Relaxed point defects in HoOPGa (P63/mmc)

Each is one defect in a periodic cell, named by the atoms that it adds and removes. Nearby atoms may have rearranged, and its site needn't be the most stable one. Unless it was free, the lattice is the bulk crystal's, which may come from another functional.

One interstitial H atom (Ga28HHo28O28P28, charge +1), relaxed in r2SCAN:
113
Lattice="-7.5237 -6.5157 0 1.8809 -9.7735 0 1.8809 -3.2578 22.7991" pbc="T T T"
O -5.631 -11.942 0.826
O -1.868 -11.939 0.822
O -3.749 -8.682 0.849
O 0.015 -8.683 0.826
O -5.63 -5.423 0.826
O -1.87 -5.426 0.821
O 0.015 -2.168 0.824
Ho -5.628 -14.115 1.382
Ho -3.749 -10.874 1.365
Ho 0.019 -10.861 1.371
Ho -5.643 -7.589 1.365
Ho -1.851 -7.592 1.365
Ho -3.747 -4.336 1.37
Ho 0.008 -4.345 1.371
P -5.675 -9.795 3.449
P -1.821 -9.802 3.444
P -3.749 -6.457 3.446
P -3.746 -13.033 3.452
P 1.888 -9.769 3.453
P 0.015 -6.509 3.452
P -1.865 -3.256 3.456
Ga -3.752 -8.683 4.074
Ga -3.783 -15.195 4.486
Ga -5.627 -11.965 4.484
Ga -1.878 -11.971 4.485
Ga 0.019 -8.662 4.485
Ga -1.849 -5.415 4.487
Ga -0.017 -2.146 4.487
H -3.735 -8.666 5.705
Ga -3.791 -15.194 6.928
Ga -5.631 -11.964 6.927
Ga -1.883 -11.965 6.925
Ga 0.014 -8.657 6.927
Ga -1.852 -5.414 6.926
Ga -0.019 -2.144 6.927
Ga -3.757 -8.679 7.334
P -3.749 -13.032 7.959
P 0.012 -13.026 7.954
P -5.679 -9.795 7.962
P -1.825 -9.796 7.965
P 1.881 -9.766 7.96
P -3.753 -6.456 7.965
P 0.012 -6.504 7.96
Ho -1.869 -14.105 10.04
Ho -3.752 -10.871 10.045
Ho 0.016 -10.857 10.04
Ho -5.646 -7.585 10.045
Ho -1.855 -7.588 10.046
Ho 1.891 -7.596 10.029
Ho 0.005 -4.34 10.039
O -3.753 -15.192 10.585
O -5.635 -11.938 10.584
O -1.871 -11.935 10.588
O 1.893 -11.939 10.586
O -3.752 -8.679 10.561
O 0.011 -8.68 10.585
O -1.874 -5.422 10.588
O -1.873 -14.107 12.275
O -3.754 -10.851 12.272
O 0.012 -10.854 12.275
O -5.632 -7.593 12.272
O -1.872 -7.596 12.273
O 1.889 -7.594 12.271
O 0.006 -4.338 12.274
Ho -3.755 -8.678 12.843
Ho -3.756 -15.189 12.851
Ho -5.638 -11.937 12.85
Ho -1.872 -11.934 12.854
Ho 1.889 -11.937 12.854
Ho 0.011 -8.679 12.851
Ho -1.876 -5.418 12.854
P -3.755 -13.021 14.88
P 0.009 -13.021 14.882
P -5.631 -9.764 14.878
P -1.872 -9.765 14.88
P 1.893 -9.763 14.881
P -3.752 -6.505 14.879
P 0.008 -6.503 14.88
Ga -3.742 -17.368 15.889
Ga -1.866 -14.109 15.89
Ga -3.746 -10.852 15.891
Ga 0.019 -10.852 15.89
Ga -1.865 -7.595 15.887
Ga 1.894 -7.591 15.89
Ga 0.019 -4.333 15.889
Ga -3.74 -17.366 18.319
Ga -1.86 -14.109 18.321
Ga -3.747 -10.851 18.322
Ga 0.016 -10.853 18.321
Ga -1.862 -7.597 18.319
Ga 1.901 -7.597 18.32
Ga 0.018 -4.339 18.32
P -1.868 -16.28 19.33
P -3.749 -13.023 19.329
P 0.012 -13.022 19.331
P -5.633 -9.763 19.33
P -1.871 -9.766 19.331
P 1.891 -9.768 19.329
P 0.012 -6.51 19.328
Ho -3.754 -15.199 21.359
Ho 0.013 -15.196 21.355
Ho -1.87 -11.939 21.366
Ho 1.894 -11.94 21.36
Ho -3.752 -8.677 21.359
Ho 0.009 -8.68 21.355
Ho 1.892 -5.425 21.355
O -3.75 -17.371 21.938
O -1.87 -14.112 21.937
O 1.895 -14.114 21.934
O -3.748 -10.855 21.937
O 0.011 -10.857 21.937
O -1.869 -7.595 21.934
O 1.891 -7.599 21.935

One interstitial H atom (Ga28HHo28O28P28, charge -1), relaxed in r2SCAN:
113
Lattice="-7.5237 -6.5157 0 1.8809 -9.7735 0 1.8809 -3.2578 22.7991" pbc="T T T"
H 0.002 -6.51 0.34
O -1.88 -11.945 0.84
O -3.745 -8.652 0.846
O -5.68 -5.429 0.846
O 0.021 -2.2 0.847
O -5.516 -11.866 0.867
O 0.001 -8.837 0.867
O -2.008 -5.352 0.863
Ho -5.746 -14.06 1.354
Ho 0.023 -10.935 1.416
Ho -3.707 -10.804 1.415
Ho -5.643 -7.601 1.407
Ho -1.779 -7.539 1.352
Ho 0.005 -4.46 1.352
Ho -3.835 -4.33 1.415
P -3.766 -13.034 3.485
P -5.652 -9.774 3.48
P -1.872 -9.764 3.487
P 1.88 -9.767 3.477
P -3.761 -6.524 3.474
P 0.001 -6.513 3.504
P -1.878 -3.275 3.487
Ga -3.764 -15.207 4.483
Ga -5.641 -11.938 4.488
Ga -1.885 -11.941 4.485
Ga -3.775 -8.69 4.484
Ga -0.002 -8.693 4.493
Ga -1.903 -5.436 4.491
Ga -0.012 -2.164 4.484
Ga -3.769 -15.202 6.926
Ga -5.654 -11.944 6.928
Ga -1.888 -11.947 6.927
Ga -3.765 -8.684 6.927
Ga -0.006 -8.686 6.932
Ga -1.889 -5.432 6.93
Ga -0.003 -2.178 6.928
P -3.766 -13.029 7.954
P 0 -13.034 7.954
P -5.634 -9.776 7.958
P -1.879 -9.778 7.957
P 1.882 -9.78 7.954
P -3.764 -6.514 7.958
P -0.001 -6.518 7.955
Ho -1.88 -14.116 9.989
Ho -3.758 -10.86 9.991
Ho 0.002 -10.861 9.989
Ho -5.64 -7.602 9.99
Ho -1.879 -7.602 9.989
Ho 1.882 -7.602 9.989
Ho 0.002 -4.345 9.988
O -3.762 -15.2 10.563
O -5.641 -11.943 10.563
O -1.88 -11.943 10.564
O 1.882 -11.944 10.563
O -3.76 -8.686 10.564
O 0 -8.687 10.562
O -1.881 -5.427 10.561
O -1.881 -14.116 12.246
O -3.762 -10.858 12.248
O 0 -10.859 12.246
O -5.643 -7.6 12.246
O -1.882 -7.601 12.245
O 1.879 -7.6 12.246
O 0 -4.343 12.245
Ho -3.764 -15.199 12.815
Ho -5.645 -11.941 12.816
Ho -1.882 -11.943 12.816
Ho 1.88 -11.942 12.814
Ho -3.764 -8.684 12.816
Ho -0.003 -8.684 12.814
Ho -1.882 -5.427 12.814
P -3.764 -13.026 14.857
P 0.005 -13.028 14.853
P -5.641 -9.765 14.856
P -1.882 -9.773 14.854
P 1.877 -9.768 14.854
P -3.761 -6.508 14.854
P -0.002 -6.513 14.854
Ga -3.755 -17.368 15.88
Ga -1.872 -14.11 15.879
Ga -3.756 -10.858 15.882
Ga 0.008 -10.859 15.88
Ga -1.877 -7.603 15.875
Ga 1.885 -7.598 15.882
Ga 0.011 -4.342 15.878
Ga -3.757 -17.37 18.322
Ga -1.869 -14.11 18.319
Ga -3.756 -10.857 18.324
Ga 0.012 -10.855 18.322
Ga -1.878 -7.597 18.315
Ga 1.886 -7.601 18.322
Ga 0.005 -4.342 18.318
P -1.886 -16.28 19.322
P -3.764 -13.034 19.324
P 0.005 -13.023 19.323
P -5.647 -9.766 19.322
P -1.876 -9.766 19.322
P 1.883 -9.768 19.336
P -0.004 -6.515 19.321
Ho -3.788 -15.216 21.436
Ho -0.001 -15.2 21.381
Ho -1.899 -11.952 21.389
Ho 1.877 -11.912 21.438
Ho -3.747 -8.692 21.388
Ho 0.028 -8.697 21.435
Ho 1.879 -5.407 21.389
O -3.712 -17.403 21.917
O -1.862 -14.105 21.936
O 1.882 -14.138 21.934
O -3.763 -10.857 21.95
O -0.051 -10.887 21.915
O -1.901 -7.591 21.934
O 1.882 -7.54 21.915

One interstitial H atom (Ga28HHo28O28P28, atomic moments summing to 0.7 μB), loosely relaxed in r2SCAN:
113
Lattice="-7.5237 -6.5157 0 1.8809 -9.7735 0 1.8809 -3.2578 22.7991" pbc="T T T"
O -5.629 -11.948 0.818
O -1.869 -11.946 0.813
O -3.75 -8.684 0.827
O 0.022 -8.679 0.814
O -5.638 -5.421 0.818
O -1.864 -5.424 0.812
O 0.011 -2.164 0.811
Ho -5.629 -14.114 1.39
Ho -3.747 -10.871 1.378
Ho 0.015 -10.858 1.376
Ho -5.642 -7.591 1.378
Ho -1.854 -7.593 1.375
Ho -3.746 -4.341 1.379
Ho 0.011 -4.341 1.376
P -5.693 -9.792 3.391
P -1.811 -9.798 3.388
P -3.742 -6.461 3.389
P -3.746 -13.034 3.452
P 1.885 -9.76 3.456
P 0.021 -6.507 3.454
P -1.863 -3.254 3.461
Ga -3.753 -8.687 4.093
Ga -3.756 -15.211 4.476
Ga -5.625 -11.937 4.475
Ga -1.879 -11.943 4.476
Ga -0.001 -8.667 4.476
Ga -1.863 -5.427 4.478
Ga 0.002 -2.149 4.479
H -3.747 -8.687 5.708
Ga -3.763 -15.203 6.934
Ga -5.633 -11.927 6.933
Ga -1.88 -11.94 6.933
Ga -0.005 -8.675 6.932
Ga -1.864 -5.429 6.934
Ga 0.001 -2.16 6.933
Ga -3.756 -8.678 7.323
P -3.753 -13.022 7.956
P 0.013 -13.027 7.95
P -5.687 -9.787 8.026
P -1.817 -9.797 8.026
P 1.885 -9.768 7.951
P -3.749 -6.452 8.023
P 0.018 -6.514 7.952
Ho -1.87 -14.108 10.031
Ho -3.751 -10.866 10.034
Ho 0.012 -10.853 10.033
Ho -5.644 -7.587 10.034
Ho -1.857 -7.588 10.034
Ho 1.892 -7.594 10.019
Ho 0.009 -4.337 10.033
O -3.76 -15.19 10.593
O -5.632 -11.944 10.594
O -1.872 -11.94 10.598
O 1.889 -11.934 10.6
O -3.753 -8.679 10.585
O 0.018 -8.675 10.595
O -1.868 -5.419 10.597
O -1.873 -14.113 12.282
O -3.754 -10.853 12.277
O 0.007 -10.85 12.283
O -5.634 -7.592 12.279
O -1.871 -7.596 12.278
O 1.89 -7.592 12.277
O 0.011 -4.335 12.284
Ho -3.758 -15.192 12.844
Ho -5.636 -11.938 12.845
Ho -1.873 -11.938 12.848
Ho 1.887 -11.934 12.849
Ho -3.755 -8.678 12.838
Ho 0.01 -8.677 12.845
Ho -1.872 -5.42 12.847
P -3.752 -13.023 14.882
P 0.012 -13.025 14.879
P -5.632 -9.757 14.883
P -1.874 -9.763 14.879
P 1.881 -9.765 14.881
P -3.751 -6.507 14.879
P 0.011 -6.507 14.881
Ga -3.748 -17.359 15.889
Ga -1.863 -14.111 15.89
Ga -3.745 -10.854 15.89
Ga 0.01 -10.857 15.89
Ga -1.865 -7.595 15.887
Ga 1.897 -7.593 15.89
Ga 0.02 -4.336 15.89
Ga -3.739 -17.371 18.32
Ga -1.865 -14.106 18.32
Ga -3.747 -10.855 18.32
Ga 0.017 -10.853 18.32
Ga -1.865 -7.598 18.318
Ga 1.896 -7.596 18.319
Ga 0.016 -4.338 18.32
P -1.869 -16.278 19.329
P -3.755 -13.025 19.331
P 0.01 -13.024 19.33
P -5.633 -9.768 19.33
P -1.872 -9.767 19.328
P 1.895 -9.767 19.326
P 0.008 -6.508 19.328
Ho -3.752 -15.199 21.366
Ho 0.011 -15.199 21.363
Ho -1.872 -11.939 21.373
Ho 1.895 -11.939 21.365
Ho -3.753 -8.679 21.366
Ho 0.011 -8.681 21.361
Ho 1.891 -5.424 21.362
O -3.749 -17.37 21.932
O -1.871 -14.115 21.934
O 1.891 -14.113 21.926
O -3.75 -10.854 21.932
O 0.012 -10.858 21.93
O -1.87 -7.601 21.927
O 1.894 -7.598 21.925
